Relaxed crystal structures

Cu3Ru4O12 (Im-3), relaxed in r2SCAN+U:
{"group": "Im-3", "cell": {"a": 7.357}, "sites": [["Cu", "6b", 0, 0.5, 0.5], ["Ru", "8c", 0.25, 0.25, 0.25], ["O", "24g", 0, 0.1811, 0.3134]]}

CuRu2O6 (Immm), relaxed in r2SCAN+U:
{"group": "Immm", "cell": {"a": 7.238, "b": 7.363, "c": 7.376}, "sites": [["Cu", "2b", 0, 0.5, 0.5], ["Cu", "2d", 0.5, 0, 0.5], ["Ru", "8k", 0.25, 0.25, 0.25], ["O", "8l", 0, 0.1959, 0.2953], ["O", "8m", 0.3088, 0, 0.1804], ["O", "8n", 0.187, 0.3147, 0]]}

CuRu2O6 (P-1), relaxed in r2SCAN+U:
{"group": "P-1", "cell": {"a": 8.411, "b": 8.426, "c": 8.558, "alpha": 115.17, "beta": 107.21, "gamma": 104.69}, "sites": [["Cu", "2i", 0.0193, 0.3504, 0.1629], ["Cu", "2i", 0.3124, 0.1633, 0.6484], ["Ru", "2i", 0.019, 0.0175, 0.832], ["Ru", "2i", 0.0213, 0.6796, 0.4981], ["Ru", "2i", 0.316, 0.4981, 0.9809], ["Ru", "2i", 0.3181, 0.8311, 0.3222], ["O", "2i", 0.1082, 0.1536, 0.4526], ["O", "2i", 0.1133, 0.4872, 0.789], ["O", "2i", 0.1251, 0.842, 0.1538], ["O", "2i", 0.1288, 0.1638, 0.1171], ["O", "2i", 0.1323, 0.8389, 0.7827], ["O", "2i", 0.1446, 0.5182, 0.4919], ["O", "2i", 0.203, 0.2104, 0.8303], ["O", "2i", 0.2054, 0.8442, 0.4847], ["O", "2i", 0.2133, 0.5456, 0.1657], ["O", "2i", 0.4369, 0.7826, 0.1532], ["O", "2i", 0.4436, 0.1184, 0.488], ["O", "2i", 0.4628, 0.4931, 0.8496]]}
